Relaxed structures: Fm-3m NaBr(100) on Fd-3m Si(110)

6 cells of NaBr(100) on 5 of Si(110), with [01-3] along [1-11]; the film is strained by +3.1% and −2.8% in the plane and +0.2% along its normal. The learned potential PET-MAD placed the film on the substrate, for up to three pairs of terminations. DFT then relaxed up to 6 Å on each side of the interface, with the rest of the substrate held and the rest of the film rigid, and the same atoms of each slab alone.

The interface (42 Br, 10 H, 42 Na and 120 Si atoms), relaxed in r2SCAN+rVV10:
214
Lattice="-7.6806 5.431 0 -3.8403 -10.862 0 0 0 57.6" pbc="T T F"
H -3.832 -8.639 7.114
H -9.589 -6.282 7.114
H -5.749 -6.282 7.114
H -7.672 -3.208 7.114
H -3.832 -3.208 7.114
H -9.589 -0.851 7.114
H -5.749 -0.851 7.114
H -1.909 -0.851 7.114
H -7.672 2.223 7.114
H -3.832 2.223 7.114
Si -3.832 -9.507 8.33
Si -9.593 -5.411 8.329
Si -5.753 -5.411 8.329
Si -1.913 -5.411 8.329
Si -7.672 -4.076 8.33
Si -3.832 -4.076 8.33
Si -5.753 0.02 8.329
Si -1.913 0.02 8.329
Si -7.672 1.355 8.33
Si -3.832 1.355 8.33
Si -7.675 -8.139 10.23
Si -3.834 -8.139 10.23
Si -9.594 -6.785 10.229
Si -5.754 -6.785 10.229
Si -7.675 -2.708 10.23
Si -3.834 -2.708 10.23
Si -9.594 -1.354 10.229
Si -5.754 -1.354 10.229
Si -1.913 -1.354 10.229
Si -7.675 2.723 10.23
Si -3.836 -9.503 12.142
Si -9.598 -5.427 12.144
Si -5.758 -5.427 12.144
Si -1.918 -5.427 12.144
Si -7.677 -4.072 12.142
Si -3.836 -4.072 12.142
Si -5.758 0.004 12.144
Si -1.918 0.004 12.144
Si -7.677 1.359 12.142
Si -3.836 1.359 12.142
Si -3.84 -8.147 14.057
Si -5.76 -6.789 14.057
Si -7.681 -2.716 14.057
Si -3.84 -2.716 14.057
Si -9.601 -1.358 14.057
Si -5.76 -1.358 14.057
Si -1.92 -1.358 14.057
Si -7.681 2.716 14.057
Si -3.84 2.716 14.057
Si -5.76 4.073 14.057
Si -3.84 -9.504 15.977
Si -9.601 -5.431 15.977
Si -5.76 -5.431 15.977
Si -1.92 -5.431 15.977
Si -7.681 -4.073 15.977
Si -3.84 -4.073 15.977
Si -5.76 0 15.977
Si -1.92 0 15.977
Si -7.681 1.358 15.977
Si -3.84 1.358 15.977
Si -3.84 -8.147 17.897
Si -5.76 -6.789 17.897
Si -7.681 -2.716 17.897
Si -3.84 -2.716 17.897
Si -9.601 -1.358 17.897
Si -5.76 -1.358 17.897
Si -1.92 -1.358 17.897
Si -7.681 2.716 17.897
Si -3.84 2.715 17.897
Si -5.76 4.073 17.897
Si -3.84 -9.504 19.817
Si -9.601 -5.431 19.817
Si -5.76 -5.431 19.817
Si -1.92 -5.431 19.817
Si -7.681 -4.073 19.817
Si -3.84 -4.073 19.817
Si -5.76 0 19.817
Si -1.92 0 19.817
Si -7.681 1.358 19.817
Si -3.84 1.358 19.817
Si -3.84 -8.147 21.738
Si -5.76 -6.789 21.738
Si -7.681 -2.716 21.738
Si -3.84 -2.716 21.738
Si -9.601 -1.358 21.738
Si -5.76 -1.358 21.738
Si -1.92 -1.358 21.738
Si -7.681 2.716 21.738
Si -3.84 2.715 21.738
Si -5.76 4.073 21.738
Si -3.84 -9.504 23.658
Si -9.601 -5.431 23.658
Si -5.76 -5.431 23.658
Si -1.92 -5.431 23.658
Si -7.681 -4.073 23.658
Si -3.84 -4.073 23.658
Si -5.76 0 23.658
Si -1.92 0 23.658
Si -7.681 1.358 23.658
Si -3.84 1.358 23.658
Si -3.84 -8.152 25.585
Si -7.68 -8.136 25.578
Si -9.591 -6.76 25.598
Si -5.751 -6.788 25.587
Si -7.691 -2.716 25.587
Si -3.852 -2.744 25.598
Si -9.602 -1.353 25.585
Si -5.763 -1.369 25.578
Si -1.938 -1.379 25.573
Si -7.664 2.739 25.571
Si -3.845 -9.547 27.5
Si -5.773 -5.459 27.521
Si -9.586 -5.428 27.539
Si -1.917 -5.385 27.498
Si -3.858 -4.076 27.539
Si -7.671 -4.046 27.521
Si -5.762 0.011 27.519
Si -1.929 0 27.482
Si -3.842 1.348 27.52
Si -7.674 1.361 27.48
Si -7.668 -7.712 28.985
Si -5.777 -1.79 28.985
Si -3.935 -7.867 29.076
Si -9.512 -1.646 29.06
Si -2.033 -1.536 29.244
Si -7.573 2.896 29.243
Si -9.577 -6.547 29.625
Si -5.785 -6.548 29.637
Si -7.66 -2.955 29.636
Si -3.868 -2.955 29.625
Br -1.991 -0.262 31.369
Br -7.62 1.616 31.356
Na -6.734 -4.754 32.105
Na -4.708 -8.24 32.449
Na -8.76 -1.264 32.45
Na -4.812 0.679 32.435
Na -3.214 -2.935 32.55
Na -6.416 4.296 32.546
Br -7.568 -7.643 32.824
Br -3.75 -5.628 32.825
Br -9.716 -3.874 32.825
Br -5.901 -1.859 32.824
Br -2.827 -2.869 35.508
Br -6.814 4.231 35.502
Br -4.809 -8.419 35.629
Na -3.888 -5.652 35.638
Br -6.739 -4.75 35.648
Na -9.591 -3.848 35.637
Br -8.668 -1.083 35.633
Br -4.819 0.681 35.598
Na -7.652 -7.456 35.654
Na -5.828 -2.043 35.655
Na -1.948 -0.188 35.745
Na -7.692 1.55 35.746
Na -4.819 -8.371 38.585
Br -7.699 -7.466 38.585
Br -3.859 -5.655 38.585
Na -6.739 -4.75 38.585
Br -9.619 -3.845 38.585
Na -2.899 -2.94 38.585
Br -5.779 -2.035 38.585
Na -8.659 -1.13 38.585
Br -1.939 -0.224 38.585
Na -4.819 0.681 38.585
Br -7.699 1.586 38.585
Na -6.739 4.301 38.585
Br -4.819 -8.371 41.536
Na -7.699 -7.466 41.536
Na -3.859 -5.655 41.536
Br -6.739 -4.75 41.536
Na -9.619 -3.845 41.536
Br -2.899 -2.94 41.536
Na -5.779 -2.035 41.536
Br -8.659 -1.13 41.536
Na -1.939 -0.224 41.536
Br -4.819 0.681 41.536
Na -7.699 1.586 41.536
Br -6.739 4.301 41.536
Na -4.819 -8.371 44.488
Br -7.699 -7.466 44.488
Br -3.859 -5.655 44.488
Na -6.739 -4.75 44.488
Br -9.619 -3.845 44.488
Na -2.899 -2.94 44.488
Br -5.779 -2.035 44.488
Na -8.659 -1.13 44.488
Br -1.939 -0.224 44.488
Na -4.819 0.681 44.488
Br -7.699 1.586 44.488
Na -6.739 4.301 44.488
Br -4.817 -8.371 47.423
Br -6.737 -4.75 47.423
Br -2.897 -2.94 47.423
Br -8.657 -1.129 47.423
Br -4.817 0.681 47.423
Br -6.737 4.302 47.423
Na -7.685 -7.463 47.459
Na -3.845 -5.653 47.459
Na -9.605 -3.842 47.459
Na -5.765 -2.032 47.459
Na -1.925 -0.222 47.459
Na -7.685 1.589 47.459
Na -4.81 -8.373 50.32
Na -6.73 -4.752 50.32
Na -2.89 -2.942 50.32
Na -8.65 -1.132 50.32
Na -4.81 0.679 50.32
Na -6.73 4.3 50.32
Br -7.692 -7.469 50.453
Br -3.852 -5.659 50.453
Br -9.612 -3.849 50.453
Br -5.772 -2.038 50.453
Br -1.932 -0.228 50.453
Br -7.692 1.582 50.453

The strained slab of Fm-3m NaBr(100) alone (42 Br and 42 Na atoms), relaxed in r2SCAN+rVV10:
84
Lattice="-7.6806 5.431 0 -3.8403 -10.862 0 0 0 32" pbc="T T F"
Br -7.711 -7.461 7.087
Br -3.868 -5.654 7.09
Br -9.628 -3.841 7.09
Br -5.787 -2.033 7.088
Br -1.949 -0.221 7.09
Br -7.709 1.59 7.09
Na -4.822 -8.369 7.224
Na -6.745 -4.747 7.223
Na -2.906 -2.933 7.222
Na -8.667 -1.123 7.223
Na -4.825 0.685 7.222
Na -6.743 4.302 7.223
Br -4.836 -8.366 10.112
Na -7.711 -7.46 10.071
Na -3.872 -5.65 10.068
Br -6.755 -4.745 10.112
Na -9.631 -3.84 10.068
Br -2.915 -2.935 10.112
Na -5.793 -2.029 10.071
Br -8.674 -1.125 10.112
Na -1.951 -0.219 10.069
Br -4.835 0.686 10.111
Na -7.713 1.592 10.072
Br -6.755 4.307 10.112
Na -4.839 -8.362 13.045
Br -7.719 -7.457 13.045
Br -3.879 -5.647 13.045
Na -6.759 -4.742 13.045
Br -9.639 -3.836 13.045
Na -2.918 -2.931 13.045
Br -5.799 -2.026 13.045
Na -8.679 -1.121 13.045
Br -1.958 -0.216 13.045
Na -4.839 0.689 13.045
Br -7.719 1.595 13.045
Na -6.759 4.31 13.045
Br -4.839 -8.362 15.996
Na -7.719 -7.457 15.996
Na -3.879 -5.647 15.996
Br -6.759 -4.742 15.996
Na -9.639 -3.836 15.996
Br -2.918 -2.931 15.996
Na -5.799 -2.026 15.996
Br -8.679 -1.121 15.996
Na -1.958 -0.216 15.996
Br -4.839 0.689 15.996
Na -7.719 1.595 15.996
Br -6.759 4.31 15.996
Na -4.839 -8.362 18.947
Br -7.719 -7.457 18.947
Br -3.879 -5.647 18.947
Na -6.759 -4.742 18.947
Br -9.639 -3.836 18.947
Na -2.918 -2.931 18.947
Br -5.799 -2.026 18.947
Na -8.679 -1.121 18.947
Br -1.958 -0.216 18.947
Na -4.839 0.689 18.947
Br -7.719 1.595 18.947
Na -6.759 4.31 18.947
Br -4.837 -8.362 21.882
Na -7.705 -7.454 21.919
Na -3.865 -5.644 21.919
Br -6.757 -4.742 21.882
Na -9.625 -3.834 21.919
Br -2.916 -2.931 21.882
Na -5.785 -2.023 21.919
Br -8.677 -1.121 21.882
Na -1.944 -0.213 21.919
Br -4.837 0.689 21.882
Na -7.705 1.597 21.919
Br -6.757 4.31 21.882
Na -4.83 -8.364 24.78
Na -6.75 -4.744 24.78
Na -2.91 -2.933 24.78
Na -8.67 -1.123 24.78
Na -4.83 0.687 24.78
Na -6.75 4.308 24.78
Br -7.712 -7.461 24.913
Br -3.872 -5.65 24.913
Br -9.632 -3.84 24.913
Br -5.792 -2.03 24.913
Br -1.951 -0.219 24.913
Br -7.712 1.591 24.913
